Relaxed structures from a DFT study of the Si vacancy on Si-terminated CsCl-type RuSi(111)

They can include metastable forms and reference structures, such as a clean host or a free molecule. Learned potentials proposed many of the starting structures, and made any amorphous part.

A slab (Ru45Si53), relaxed in r2SCAN with the first 45 atoms held:
98
Lattice="6.181 10.7058 0 -6.181 10.7058 0 0 0 23" pbc="T T F"
Si 0 0 6.5
Si -2.06 3.569 6.5
Si 2.06 3.569 6.5
Si -4.121 7.137 6.5
Si 0 7.137 6.5
Si 4.121 7.137 6.5
Si -2.06 10.706 6.5
Si 2.06 10.706 6.5
Si 0 14.274 6.5
Ru 0 4.758 7.341
Ru -2.06 8.327 7.341
Ru 2.06 8.327 7.341
Ru -4.121 11.895 7.341
Ru 0 11.895 7.341
Ru 4.121 11.895 7.341
Ru -2.06 15.464 7.341
Ru 2.06 15.464 7.341
Ru 0 19.032 7.341
Si 0 2.379 8.182
Si -2.06 5.948 8.182
Si 2.06 5.948 8.182
Si -4.121 9.516 8.182
Si 0 9.516 8.182
Si 4.121 9.516 8.182
Si -2.06 13.085 8.182
Si 2.06 13.085 8.182
Si 0 16.653 8.182
Ru 0 0 9.023
Ru -2.06 3.569 9.023
Ru 2.06 3.569 9.023
Ru -4.121 7.137 9.023
Ru 0 7.137 9.023
Ru 4.121 7.137 9.023
Ru -2.06 10.706 9.023
Ru 2.06 10.706 9.023
Ru 0 14.274 9.023
Si 0 4.758 9.864
Si -2.06 8.327 9.864
Si 2.06 8.327 9.864
Si -4.121 11.895 9.864
Si 0 11.895 9.864
Si 4.121 11.895 9.864
Si -2.06 15.464 9.864
Si 2.06 15.464 9.864
Si 0 19.032 9.864
Ru -0.01 2.373 10.706
Ru -2.06 5.943 10.706
Ru 2.055 5.951 10.708
Ru -4.125 9.519 10.706
Ru 0.004 9.519 10.706
Ru 4.121 9.528 10.706
Ru -2.06 13.078 10.708
Ru 2.07 13.079 10.706
Ru 0.005 16.657 10.708
Si 0.001 -0.001 11.589
Si -2.06 3.57 11.589
Si 0.008 7.132 11.577
Si -2.06 10.716 11.577
Si 2.059 10.705 11.589
Si -4.117 14.277 11.564
Si -0.003 14.277 11.564
Si -2.06 17.839 11.564
Si 2.052 17.838 11.577
Ru -2.06 15.464 12.347
Ru -0.009 4.745 12.357
Ru -2.06 8.327 12.37
Ru 2.068 8.341 12.357
Ru -4.137 11.895 12.357
Ru 0.016 11.895 12.357
Ru 4.121 11.895 12.386
Ru 2.069 15.45 12.357
Ru -0.008 19.047 12.357
Si -2.06 5.989 13.327
Si -4.084 9.495 13.326
Si -0.036 9.495 13.326
Si -0.006 2.376 13.417
Si 2.029 5.966 13.403
Si 4.121 9.523 13.417
Si -2.06 13.049 13.403
Si 2.067 13.081 13.417
Si 0.031 16.672 13.404
Ru -2.06 3.586 14.039
Ru 0.036 7.117 13.99
Ru -6.165 10.697 14.039
Ru -2.06 10.747 13.99
Ru 2.045 10.697 14.04
Ru -4.107 14.282 13.988
Ru -0.013 14.282 13.988
Ru -2.06 17.827 13.988
Ru 2.024 17.822 13.99
Si 0.062 4.718 14.815
Si 2.125 8.293 14.815
Si -4.124 11.969 14.815
Si 0.003 11.969 14.815
Si 1.999 15.424 14.815
Si -2.061 15.464 14.819
Si -0.065 18.999 14.815
Si 4.121 11.896 14.851

A slab (Ru45Si53), relaxed in r2SCAN with the first 45 atoms held:
98
Lattice="6.181 10.7058 0 -6.181 10.7058 0 0 0 23" pbc="T T F"
Si 0 0 6.5
Si -2.06 3.569 6.5
Si 2.06 3.569 6.5
Si -4.121 7.137 6.5
Si 0 7.137 6.5
Si 4.121 7.137 6.5
Si -2.06 10.706 6.5
Si 2.06 10.706 6.5
Si 0 14.274 6.5
Ru 0 4.758 7.341
Ru -2.06 8.327 7.341
Ru 2.06 8.327 7.341
Ru -4.121 11.895 7.341
Ru 0 11.895 7.341
Ru 4.121 11.895 7.341
Ru -2.06 15.464 7.341
Ru 2.06 15.464 7.341
Ru 0 19.032 7.341
Si 0 2.379 8.182
Si -2.06 5.948 8.182
Si 2.06 5.948 8.182
Si -4.121 9.516 8.182
Si 0 9.516 8.182
Si 4.121 9.516 8.182
Si -2.06 13.085 8.182
Si 2.06 13.085 8.182
Si 0 16.653 8.182
Ru 0 0 9.023
Ru -2.06 3.569 9.023
Ru 2.06 3.569 9.023
Ru -4.121 7.137 9.023
Ru 0 7.137 9.023
Ru 4.121 7.137 9.023
Ru -2.06 10.706 9.023
Ru 2.06 10.706 9.023
Ru 0 14.274 9.023
Si 0 4.758 9.864
Si -2.06 8.327 9.864
Si 2.06 8.327 9.864
Si -4.121 11.895 9.864
Si 0 11.895 9.864
Si 4.121 11.895 9.864
Si -2.06 15.464 9.864
Si 2.06 15.464 9.864
Si 0 19.032 9.864
Ru 0 2.379 10.716
Ru -2.058 5.927 10.68
Ru 2.058 5.927 10.679
Ru -4.137 9.529 10.68
Ru 0 9.516 10.661
Ru 4.137 9.529 10.68
Ru -2.08 13.093 10.68
Ru 2.08 13.093 10.68
Ru 0 16.653 10.696
Si -4.118 7.139 11.577
Si 4.118 7.139 11.577
Si 0 7.207 11.605
Si -2 10.671 11.605
Si 2 10.671 11.605
Si -4.113 14.279 11.578
Si 0 14.271 11.577
Si 4.113 14.279 11.578
Si 0 21.403 11.578
Ru -2.127 8.289 12.31
Ru 2.127 8.289 12.31
Ru 0 11.972 12.31
Ru 0 4.778 12.355
Ru -4.103 11.885 12.355
Ru 4.103 11.885 12.355
Ru -2.053 15.468 12.359
Ru 2.053 15.468 12.359
Ru 0 19.024 12.359
Si 0 2.379 13.306
Si -2.057 5.95 13.432
Si 2.057 5.95 13.432
Si -4.117 9.518 13.432
Si 4.117 9.518 13.432
Si -2.06 13.081 13.432
Si 2.06 13.081 13.432
Si 0 16.653 13.38
Ru 0 0.013 13.998
Ru -2.049 3.562 13.998
Ru 2.049 3.562 13.998
Ru 0 7.201 13.999
Ru -2.005 10.674 13.999
Ru 2.005 10.674 13.999
Ru 0 14.284 14.012
Ru -2.052 17.838 14.012
Ru 2.052 17.838 14.012
Si 0 4.9 14.819
Si -2.067 8.323 14.786
Si 2.067 8.323 14.786
Si -3.998 11.825 14.819
Si 3.998 11.825 14.819
Si 0 11.903 14.786
Si -2.062 15.463 14.837
Si 2.062 15.463 14.837
Si 0 19.034 14.837
